Relaxed point defects in Rb2AsP2 (Fmmm)

Each is one defect in a periodic cell, named by the atoms that it adds and removes. Nearby atoms may have rearranged, and its site needn't be the most stable one. Unless it was free, the lattice is the bulk crystal's, which may come from another functional.

One interstitial P atom (As10P21Rb20, charge -2, atomic moments summing to 0.5 μB), relaxed in r2SCAN+rVV10:
51
Lattice="-9.0904 4.8726 7.2825 -9.0904 4.8726 -7.2825 -4.5452 -9.7452 7.2825" pbc="T T T"
Rb -6.794 2.451 -3.575
Rb -11.376 2.387 -3.542
P -11.712 -0.197 -1.052
P -11.048 4.864 -1.072
P -6.457 -0.003 -1.028
Rb -9.095 -2.195 -0.112
Rb -9.069 2.177 -0.087
Rb -13.618 -2.716 0.018
Rb -13.754 2.817 -0.02
Rb -13.657 6.979 -0.012
P -11.061 -5.01 1.036
P -11.794 0.514 1.036
P -6.444 -0.043 1.11
P -2.532 -0.029 1.116
P -15.648 0.232 1.1
P -11.055 4.959 1.065
P -16.223 4.894 1.255
P -10.05 -0.028 2.09
As -9.121 -4.871 2.215
As -13.684 -0.185 2.287
As -4.49 -0.039 2.281
As -9.121 4.885 2.252
As -18.194 4.877 2.404
Rb -11.402 -2.472 3.648
Rb -15.929 -2.417 3.615
Rb -6.982 -2.424 3.647
Rb -7.044 2.308 3.578
Rb -15.859 2.369 3.662
Rb -11.418 2.481 3.691
As -13.636 -4.786 5.035
As -18.24 -0.159 4.988
As -4.601 -4.638 5.051
As -9.086 -0.019 5.139
As -13.596 4.895 5.082
P -11.684 -4.89 6.232
P -20.182 -0.024 6.181
P -16.281 0.019 6.175
P -6.539 -5.096 6.264
P -11.044 0.012 6.304
P -11.635 4.885 6.256
P -7.172 0.038 6.396
Rb -13.632 -2.117 7.268
Rb -13.63 2.132 7.324
Rb -9.066 -7.016 7.381
Rb -9.081 -2.707 7.372
Rb -9.116 2.681 7.382
P -16.266 -0.111 8.313
P -11.703 -4.796 8.374
P -11.047 -0.023 8.446
Rb -15.877 -2.379 10.972
Rb -11.428 -2.404 10.974

Rb in place of one As atom (As9P20Rb21, charge +2, atomic moments summing to 0.9 μB), loosely relaxed in r2SCAN+rVV10:
50
Lattice="-9.0904 4.8726 7.2825 -9.0904 4.8726 -7.2825 -4.5452 -9.7452 7.2825" pbc="T T T"
Rb -9.087 4.845 -3.884
Rb -11.7 2.262 -3.638
Rb -6.463 2.255 -3.621
P -11.178 4.863 -1.228
P -11.724 -0.045 -1.024
P -6.426 -0.026 -1.014
Rb -9.091 2.121 -0.241
Rb -13.635 -2.701 0.017
Rb -13.686 7.035 0.025
Rb -9.097 -2.114 0.076
Rb -13.697 2.708 0.078
P -11.056 4.877 0.832
P -15.555 -0.005 1.149
P -11.7 0.047 1.107
P -6.507 0.012 1.106
P -11.016 -4.86 1.189
P -2.612 -0.016 1.196
P -16.249 4.878 1.151
As -9.039 -4.894 2.346
As -4.595 0.028 2.343
As -18.202 5.002 2.339
As -13.615 -0.115 2.36
Rb -11.045 -2.266 3.646
Rb -11.322 2.471 3.635
Rb -6.819 -2.436 3.742
Rb -16.242 -2.262 3.666
Rb -15.91 2.442 3.684
Rb -6.895 2.526 3.653
As -4.597 -4.931 5.1
As -18.271 0.098 5.135
As -9.042 0.052 5.086
As -13.543 4.769 5.134
P -11.545 -4.872 6.055
P -6.517 -4.919 6.301
P -20.194 0.017 6.341
P -16.292 0.036 6.259
P -10.997 0.054 6.261
P -7.131 0.055 6.302
P -11.627 4.867 6.347
Rb -13.632 -2.122 7.033
Rb -9.041 -7.034 7.315
Rb -9.093 2.702 7.289
Rb -9.033 -2.7 7.365
Rb -13.63 2.117 7.361
P -11.668 -4.879 8.115
P -11.039 -0.05 8.392
P -16.225 -0.021 8.379
As -13.635 -4.869 9.266
Rb -15.832 -2.522 10.94
Rb -11.401 -2.472 10.915

Rb in place of one As atom (As9P20Rb21, charge +1, atomic moments summing to 0.4 μB), loosely relaxed in r2SCAN+rVV10:
50
Lattice="-9.0904 4.8726 7.2825 -9.0904 4.8726 -7.2825 -4.5452 -9.7452 7.2825" pbc="T T T"
Rb -9.087 4.818 -3.783
Rb -11.718 2.255 -3.627
Rb -6.436 2.252 -3.615
P -11.274 4.85 -1.253
P -11.699 -0.047 -1.022
P -6.446 -0.004 -1.031
Rb -9.093 2.176 -0.277
Rb -13.628 -2.704 0.015
Rb -13.682 7.029 0.014
Rb -9.091 -2.117 0.072
Rb -13.689 2.713 0.075
P -11.091 4.908 0.817
P -6.514 0.009 1.098
P -11.664 0.055 1.116
P -11.042 -4.832 1.21
P -15.573 -0.01 1.165
P -2.593 -0.039 1.214
P -16.249 4.883 1.156
As -9.093 4.83 1.949
As -9.042 -4.905 2.319
As -13.605 -0.109 2.326
As -4.592 0.04 2.325
As -18.213 5.001 2.325
Rb -11.315 2.49 3.628
Rb -6.896 2.534 3.646
Rb -6.822 -2.437 3.739
Rb -16.261 -2.266 3.681
Rb -11.03 -2.268 3.666
Rb -15.911 2.443 3.694
As -4.585 -4.922 5.123
As -9.056 0.037 5.117
As -18.27 0.104 5.151
As -13.542 4.767 5.158
P -11.449 -4.878 6.036
P -16.277 0.016 6.249
P -6.518 -4.926 6.308
P -20.2 0.002 6.35
P -11.031 0.06 6.258
P -7.122 0.069 6.3
P -11.612 4.883 6.354
Rb -13.635 -2.157 7.037
Rb -9.04 -7.026 7.306
Rb -9.098 2.71 7.281
Rb -9.044 -2.711 7.358
Rb -13.635 2.123 7.354
P -11.636 -4.846 8.105
P -11.06 -0.058 8.395
P -16.207 -0.008 8.379
Rb -15.821 -2.537 10.925
Rb -11.417 -2.497 10.908

Rb in place of one P atom (As10P19Rb21, charge +2, atomic moments summing to 0.9 μB), loosely relaxed in r2SCAN+rVV10:
50
Lattice="-9.0904 4.8726 7.2825 -9.0904 4.8726 -7.2825 -4.5452 -9.7452 7.2825" pbc="T T T"
Rb -6.902 2.349 -3.73
Rb -11.386 2.47 -3.574
P -11.819 0.035 -1.092
P -6.497 0.064 -1.003
P -10.764 4.877 -1.048
Rb -9.163 -2.139 -0.057
Rb -13.684 7.002 -0.067
Rb -13.727 -2.713 -0.017
Rb -13.716 2.756 -0.022
Rb -9.187 1.879 0.083
P -11.149 -4.882 0.994
P -11.822 0.03 1.04
P -15.696 -0.021 1.099
P -6.497 -0.011 1.136
P -2.597 -0.046 1.135
P -11.013 4.774 1.074
P -16.287 4.922 1.122
As -9.184 -4.89 2.133
As -4.547 -0.104 2.327
As -13.746 0.111 2.254
As -18.238 5.046 2.323
Rb -11.604 -2.256 3.438
Rb -6.798 -2.448 3.573
Rb -15.89 -2.473 3.697
Rb -6.917 2.326 3.694
Rb -11.39 2.406 3.706
Rb -15.89 2.539 3.73
As -4.676 -4.885 5.016
As -18.275 -0.011 4.953
As -9.156 -0.323 5.114
As -13.641 5.03 5.097
Rb -9.731 -4.567 5.29
As -13.086 -4.868 5.687
P -20.226 -0.014 6.137
P -16.321 0.021 6.129
P -6.599 -4.845 6.241
P -11.095 -0.147 6.294
P -7.212 -0.058 6.267
P -11.7 4.854 6.273
Rb -9.161 2.685 7.195
Rb -13.674 2.158 7.256
Rb -13.749 -1.922 7.407
Rb -9.041 -7.154 7.596
P -11.985 -4.928 7.705
Rb -9.05 -2.603 7.816
P -16.323 0.018 8.27
P -11.098 0.019 8.431
As -13.514 -4.862 9.387
Rb -15.901 -2.489 10.881
Rb -11.447 -2.387 10.983

Rb in place of one P atom (As10P19Rb21, charge +3, atomic moments summing to 0.4 μB), loosely relaxed in r2SCAN+rVV10:
50
Lattice="-9.0904 4.8726 7.2825 -9.0904 4.8726 -7.2825 -4.5452 -9.7452 7.2825" pbc="T T T"
Rb -6.875 2.346 -3.726
Rb -11.41 2.46 -3.629
P -11.815 0.075 -1.081
P -6.481 0.079 -1.013
P -10.747 4.851 -1.041
Rb -9.147 -2.147 -0.057
Rb -13.739 7.006 -0.081
Rb -13.711 -2.711 -0.021
Rb -13.757 2.762 -0.018
Rb -9.143 1.819 0.085
P -11.158 -4.884 0.982
P -11.818 0.107 1.045
P -10.967 4.822 1.033
P -15.69 -0.009 1.092
P -6.484 -0.016 1.123
P -2.585 -0.04 1.125
P -16.298 4.936 1.126
As -9.197 -4.923 2.128
As -4.535 -0.065 2.315
As -13.749 0.132 2.254
As -18.241 5.043 2.334
Rb -11.62 -2.251 3.37
Rb -6.778 -2.446 3.536
Rb -15.912 -2.451 3.656
Rb -6.905 2.282 3.714
Rb -11.408 2.362 3.782
Rb -15.895 2.54 3.761
As -18.281 -0.017 4.941
As -4.667 -4.847 5.014
As -9.164 -0.379 5.116
As -13.626 5.001 5.084
Rb -9.705 -4.395 5.273
As -13.106 -4.877 5.706
P -20.229 -0.027 6.131
P -16.331 -0.026 6.13
P -6.586 -4.864 6.246
P -11.093 -0.231 6.309
P -7.229 -0.108 6.282
P -11.687 4.876 6.268
Rb -9.171 2.68 7.193
Rb -13.675 2.161 7.26
Rb -13.749 -1.884 7.424
Rb -9.041 -7.142 7.548
P -11.983 -4.897 7.715
Rb -9.05 -2.623 7.899
P -16.333 -0.01 8.266
P -11.102 0.014 8.436
As -13.525 -4.928 9.393
Rb -15.921 -2.457 10.928
Rb -11.454 -2.374 11.017

Rb in place of one P atom (As10P19Rb21, charge +1, atomic moments summing to 0.5 μB), loosely relaxed in r2SCAN+rVV10:
50
Lattice="-9.0904 4.8726 7.2825 -9.0904 4.8726 -7.2825 -4.5452 -9.7452 7.2825" pbc="T T T"
Rb -6.959 2.36 -3.696
Rb -11.351 2.489 -3.542
P -11.827 0.029 -1.093
P -6.51 -0.003 -0.994
P -10.77 4.823 -1.022
Rb -9.18 -2.147 -0.053
Rb -13.64 6.982 -0.07
Rb -13.739 -2.712 -0.017
Rb -9.189 1.919 0.038
Rb -13.697 2.757 -0.031
P -11.147 -4.888 0.995
P -11.809 -0.002 1.038
P -6.515 -0.051 1.143
P -15.711 -0.036 1.114
P -2.607 -0.049 1.147
P -10.997 4.674 1.082
P -16.271 4.918 1.111
As -9.183 -4.888 2.138
As -13.739 0.116 2.237
As -4.563 -0.14 2.332
As -18.222 5.052 2.311
Rb -11.601 -2.257 3.483
Rb -6.826 -2.459 3.599
Rb -6.986 2.455 3.556
Rb -15.892 2.528 3.707
Rb -11.344 2.46 3.667
Rb -15.821 -2.522 3.751
As -4.695 -4.909 5.03
As -18.269 -0.021 4.957
As -9.143 -0.261 5.116
As -13.653 5.043 5.117
Rb -9.777 -4.677 5.322
As -13.084 -4.72 5.66
P -20.222 -0.014 6.139
P -16.318 0.031 6.136
P -6.622 -4.825 6.254
P -11.088 -0.078 6.284
P -7.186 -0.012 6.251
P -11.708 4.835 6.284
Rb -9.142 2.698 7.192
Rb -13.672 2.139 7.258
Rb -13.721 -1.938 7.386
Rb -9.069 -7.168 7.643
P -11.961 -5.152 7.742
Rb -9.091 -2.603 7.784
P -16.319 0.018 8.277
P -11.084 0.052 8.423
As -13.514 -4.614 9.397
Rb -15.895 -2.518 10.844
Rb -11.443 -2.388 10.948

As in place of one Rb atom (As11P20Rb19, charge +2), relaxed in r2SCAN+rVV10:
50
Lattice="-9.0904 4.8726 7.2825 -9.0904 4.8726 -7.2825 -4.5452 -9.7452 7.2825" pbc="T T T"
Rb -11.366 2.4 -3.729
Rb -6.812 2.439 -3.639
P -11.66 0.015 -1.092
P -10.942 4.914 -1.149
P -6.486 0.025 -1.034
Rb -9.005 2.111 -0.082
Rb -13.631 2.777 -0.147
Rb -13.632 6.973 -0.106
Rb -13.544 -2.713 0.185
Rb -9.171 -2.16 0.186
P -16.312 4.948 0.946
P -11.094 -5.023 1.038
P -11.628 0.167 1.016
P -10.961 4.781 0.952
P -6.484 -0.025 1.095
P -2.591 0.009 1.089
P -15.494 0.11 1.056
As -18.216 4.825 2.126
As -13.561 0.119 2.239
As -9.163 -4.972 2.26
As -4.535 0.005 2.287
Rb -6.967 -2.557 3.609
Rb -15.74 -2.314 3.614
Rb -11.361 2.433 3.641
Rb -6.797 2.474 3.557
Rb -15.897 2.456 3.685
As -13.567 -4.785 4.912
As -11.356 -2.424 4.853
As -9.165 -0.101 4.903
As -4.514 -4.885 5
As -18.203 -0.004 5.014
As -13.631 4.865 5.057
P -11.573 -4.552 6.082
P -11.155 -0.306 6.087
P -7.247 -0.051 6.125
P -6.452 -4.974 6.224
P -20.145 -0.02 6.207
P -16.267 0.098 6.235
P -11.68 4.854 6.242
Rb -9.163 2.759 7.193
Rb -9.046 -6.999 7.301
Rb -8.949 -2.819 7.32
Rb -13.777 -2.06 7.329
Rb -13.674 2.123 7.304
P -11.613 -4.768 8.228
P -11.109 -0.12 8.236
P -16.322 -0.109 8.354
As -13.597 -4.824 9.407
Rb -11.354 -2.448 10.931
Rb -15.917 -2.463 10.964

As in place of one Rb atom (As11P20Rb19, charge -2), relaxed in r2SCAN+rVV10:
50
Lattice="-9.0904 4.8726 7.2825 -9.0904 4.8726 -7.2825 -4.5452 -9.7452 7.2825" pbc="T T T"
Rb -11.342 2.318 -3.708
Rb -6.754 2.382 -3.696
As -9.053 4.769 -2.264
P -11.752 -0.081 -1.149
P -11.029 4.705 -1.114
P -6.523 -0.049 -0.986
Rb -13.691 2.671 -0.121
Rb -13.627 6.947 -0.08
Rb -13.575 -2.742 0.031
Rb -9.151 2.059 0.037
Rb -9.151 -2.172 0.098
P -10.987 -5.026 1.003
P -15.602 0.01 1.003
P -11.725 0.028 0.988
P -16.246 4.415 1.023
P -11.054 4.963 1.017
P -2.606 0.006 1.126
P -6.51 -0.023 1.157
As -9.07 -4.894 2.209
As -13.651 -0.078 2.196
As -9.124 4.793 2.239
As -18.088 5.164 2.208
As -4.546 -0.013 2.333
Rb -15.959 2.424 3.6
Rb -11.503 2.413 3.552
Rb -6.77 2.488 3.645
Rb -15.719 -2.466 3.657
Rb -7.084 -2.413 3.725
As -10.985 -1.261 4.515
As -4.619 -4.879 4.932
As -9.116 0.281 4.898
As -18.112 -0.077 4.979
As -13.669 4.841 5.11
P -6.552 -5.02 6.147
P -11.695 -5.169 6.234
P -20.064 0.089 6.161
P -16.18 0.077 6.201
P -11.103 0.41 6.191
P -7.169 0.229 6.253
P -11.714 4.867 6.268
Rb -9.187 -2.782 7.054
Rb -13.486 -2.21 7.084
Rb -9.066 2.843 7.303
Rb -9.09 -7.054 7.357
Rb -13.669 2.127 7.44
P -11.707 -4.913 8.349
P -16.199 -0.172 8.328
P -10.995 -0.232 8.293
Rb -11.267 -2.401 10.822
Rb -15.896 -2.498 10.897

As in place of one Rb atom (As11P20Rb19, charge -1, atomic moments summing to 0.5 μB), loosely relaxed in r2SCAN+rVV10:
50
Lattice="-9.0904 4.8726 7.2825 -9.0904 4.8726 -7.2825 -4.5452 -9.7452 7.2825" pbc="T T T"
Rb -11.349 2.35 -3.683
Rb -6.76 2.403 -3.657
As -9.044 4.8 -2.28
P -11.745 -0.08 -1.148
P -11.011 4.71 -1.118
P -6.511 -0.043 -0.997
Rb -13.652 2.678 -0.118
Rb -13.615 6.961 -0.111
Rb -9.131 2.077 0.036
Rb -13.583 -2.741 0.058
Rb -9.151 -2.193 0.104
P -10.998 -5.042 1.02
P -11.723 0.039 0.985
P -15.596 0.064 1.009
P -16.247 4.645 1.02
P -11.045 4.959 1.014
P -6.506 -0.018 1.147
P -2.609 -0.013 1.121
As -9.08 -4.918 2.219
As -13.646 -0.045 2.197
As -18.135 4.963 2.225
As -4.549 -0.026 2.332
As -9.128 4.787 2.256
Rb -11.511 2.471 3.528
Rb -15.92 2.41 3.634
Rb -6.747 2.503 3.607
Rb -15.725 -2.459 3.651
Rb -7.051 -2.465 3.668
As -10.905 -1.3 4.552
As -4.604 -4.872 4.933
As -9.124 0.317 4.872
As -18.123 -0.068 4.967
As -13.664 4.845 5.089
P -11.695 -5.133 6.235
P -6.533 -4.993 6.154
P -20.068 0.046 6.175
P -16.197 0.066 6.199
P -7.185 0.064 6.168
P -11.09 0.387 6.165
P -11.715 4.84 6.263
Rb -9.169 -2.782 7.09
Rb -13.552 -2.224 7.108
Rb -9.063 2.805 7.324
Rb -9.077 -7.055 7.359
Rb -13.699 2.144 7.427
P -11.721 -4.88 8.35
P -16.216 -0.167 8.328
P -11.019 -0.168 8.286
Rb -15.905 -2.505 10.913
Rb -11.344 -2.453 10.867

P in place of one Rb atom (As10P21Rb19, charge +2), loosely relaxed in r2SCAN+rVV10:
50
Lattice="-9.0904 4.8726 7.2825 -9.0904 4.8726 -7.2825 -4.5452 -9.7452 7.2825" pbc="T T T"
Rb -11.371 2.481 -3.706
Rb -6.836 2.37 -3.602
P -6.523 0.012 -1.055
P -11.011 4.87 -1.072
P -11.703 0.206 -1.021
P -12.156 -3.599 -0.06
Rb -9.167 -2.056 -0.02
Rb -9.043 2.176 -0.001
Rb -13.692 2.87 -0.009
Rb -13.642 6.893 -0.019
P -11.016 4.879 1.043
P -11.146 -5.162 1.063
P -6.54 -0.066 1.069
P -2.638 0.04 1.072
P -15.556 0.067 1.056
P -11.72 0.239 1.056
P -16.317 4.877 1.05
As -9.117 -4.788 2.2
As -4.585 0.004 2.254
As -13.638 0.184 2.294
As -18.255 4.86 2.254
Rb -15.804 -2.429 3.507
Rb -11.489 -2.403 3.464
Rb -6.876 2.356 3.556
Rb -15.945 2.508 3.646
Rb -6.85 -2.415 3.656
Rb -11.349 2.529 3.719
As -13.615 -4.877 5.001
As -9.165 -0.039 4.994
As -18.193 0.068 5.032
As -13.66 4.881 5.04
As -4.546 -4.74 5.061
P -11.68 -4.844 6.213
P -20.223 -0.323 6.162
P -16.268 -0.027 6.223
P -11.093 -0.039 6.209
P -7.235 0.034 6.212
P -11.73 4.985 6.246
P -6.483 -4.847 6.264
Rb -9.1 -7.009 7.314
Rb -9.122 -2.72 7.272
Rb -13.633 -2.147 7.255
Rb -13.622 2.175 7.271
Rb -9.251 2.75 7.271
P -11.684 -4.835 8.328
P -11.1 -0.069 8.335
P -16.286 -0.016 8.282
As -13.621 -4.848 9.534
Rb -15.826 -2.415 11.037
Rb -11.479 -2.399 11.066

P in place of one Rb atom (As10P21Rb19, charge -2), relaxed in r2SCAN+rVV10:
50
Lattice="-9.0904 4.8726 7.2825 -9.0904 4.8726 -7.2825 -4.5452 -9.7452 7.2825" pbc="T T T"
Rb -11.332 2.311 -3.714
Rb -6.756 2.39 -3.693
As -9.059 4.769 -2.269
P -11.75 -0.092 -1.15
P -11.029 4.708 -1.111
P -6.52 -0.058 -0.985
Rb -13.696 2.678 -0.118
Rb -13.628 6.938 -0.093
Rb -13.571 -2.748 0.027
Rb -9.152 2.058 0.034
Rb -9.148 -2.174 0.085
P -15.596 0.017 1.013
P -11.728 0.046 0.984
P -16.262 4.392 1.012
P -11.053 4.953 1.02
P -2.613 0.012 1.121
P -6.51 -0.02 1.158
As -9.068 -4.895 2.201
As -13.645 -0.089 2.203
As -18.073 5.17 2.214
As -4.547 -0.026 2.338
As -9.131 4.791 2.254
Rb -15.959 2.431 3.599
Rb -11.505 2.407 3.557
Rb -15.722 -2.47 3.652
Rb -7.076 -2.416 3.73
Rb -6.781 2.478 3.65
P -10.929 -1.171 4.655
As -4.619 -4.865 4.936
As -9.129 0.273 4.886
As -18.11 -0.081 4.967
As -13.674 4.846 5.092
P -20.063 0.094 6.147
P -11.703 -5.163 6.237
P -6.545 -5.038 6.159
P -16.174 0.077 6.181
P -7.177 0.213 6.243
P -11.11 0.419 6.203
P -11.724 4.855 6.262
Rb -9.207 -2.791 7.042
Rb -13.473 -2.207 7.07
Rb -9.067 2.849 7.29
Rb -9.097 -7.054 7.354
Rb -13.677 2.127 7.431
P -20.072 -0.165 8.269
P -16.205 -0.179 8.306
P -10.985 -0.229 8.305
P -11.719 -4.918 8.355
Rb -11.27 -2.39 10.82
Rb -15.89 -2.495 10.894

P in place of one Rb atom (As10P21Rb19, charge +1, atomic moments summing to 0.4 μB), loosely relaxed in r2SCAN+rVV10:
50
Lattice="-9.0904 4.8726 7.2825 -9.0904 4.8726 -7.2825 -4.5452 -9.7452 7.2825" pbc="T T T"
Rb -11.373 2.495 -3.673
Rb -6.841 2.363 -3.573
P -6.555 -0.007 -1.067
P -11.028 4.912 -1.082
P -11.701 0.169 -1.032
P -12.147 -3.6 -0.038
Rb -9.164 -2.035 -0.018
Rb -9.059 2.193 -0.004
Rb -13.678 2.868 -0.006
Rb -13.636 6.876 -0.018
P -11.151 -5.166 1.07
P -6.558 -0.091 1.071
P -2.641 0.019 1.069
P -15.589 0.064 1.055
P -11.7 0.189 1.052
P -16.298 4.895 1.057
P -11.031 4.915 1.054
As -9.113 -4.791 2.183
As -4.594 -0.004 2.24
As -13.643 0.141 2.247
As -18.251 4.895 2.236
Rb -15.81 -2.451 3.478
Rb -11.474 -2.389 3.513
Rb -6.871 2.354 3.54
Rb -15.943 2.51 3.607
Rb -6.848 -2.397 3.682
Rb -11.358 2.519 3.677
As -13.613 -4.857 5.031
As -9.16 -0.02 5.032
As -4.554 -4.762 5.062
As -18.195 0.072 5.061
As -13.672 4.844 5.059
P -11.66 -4.844 6.205
P -20.236 -0.31 6.166
P -16.255 -0.033 6.231
P -11.114 -0.007 6.202
P -7.204 0.056 6.204
P -11.723 4.962 6.231
P -6.499 -4.834 6.254
Rb -9.116 -7.029 7.296
Rb -9.134 -2.697 7.278
Rb -13.599 -2.153 7.265
Rb -13.615 2.178 7.277
Rb -9.246 2.754 7.27
P -11.662 -4.845 8.339
P -16.265 -0.025 8.291
P -11.11 -0.038 8.342
As -13.617 -4.831 9.51
Rb -11.471 -2.388 11.025
Rb -15.827 -2.438 11.065

P in place of one Rb atom (As10P21Rb19, charge -1, atomic moments summing to 0.5 μB), loosely relaxed in r2SCAN+rVV10:
50
Lattice="-9.0904 4.8726 7.2825 -9.0904 4.8726 -7.2825 -4.5452 -9.7452 7.2825" pbc="T T T"
Rb -11.346 2.355 -3.687
Rb -6.754 2.409 -3.657
As -9.042 4.803 -2.287
P -11.744 -0.086 -1.153
P -11.008 4.714 -1.122
P -6.512 -0.056 -0.999
Rb -13.657 2.681 -0.137
Rb -13.619 6.96 -0.122
Rb -9.131 2.079 0.026
Rb -13.582 -2.741 0.053
Rb -9.155 -2.197 0.102
P -10.991 -5.044 1.011
P -15.598 0.072 1.001
P -11.732 0.058 0.978
P -16.242 4.658 1.026
P -11.046 4.956 1.01
P -6.511 -0.01 1.145
P -2.608 -0.001 1.121
As -9.081 -4.924 2.221
As -13.652 -0.048 2.187
As -18.125 4.975 2.23
As -4.551 -0.035 2.326
As -9.132 4.778 2.257
Rb -11.522 2.459 3.529
Rb -15.723 -2.457 3.646
Rb -15.914 2.409 3.636
Rb -6.749 2.496 3.61
Rb -7.067 -2.472 3.667
P -10.83 -1.228 4.677
As -4.604 -4.867 4.927
As -9.136 0.308 4.864
As -18.123 -0.069 4.968
As -13.665 4.851 5.088
P -6.535 -5.009 6.148
P -11.697 -5.127 6.233
P -20.075 0.045 6.166
P -16.19 0.062 6.188
P -7.193 0.053 6.165
P -11.098 0.356 6.164
P -11.717 4.824 6.262
Rb -9.163 -2.783 7.122
Rb -13.544 -2.219 7.091
Rb -9.068 2.795 7.328
Rb -9.08 -7.06 7.359
Rb -13.7 2.143 7.437
P -11.726 -4.887 8.35
P -16.224 -0.169 8.316
P -11.021 -0.153 8.303
Rb -15.907 -2.508 10.906
Rb -11.348 -2.455 10.863
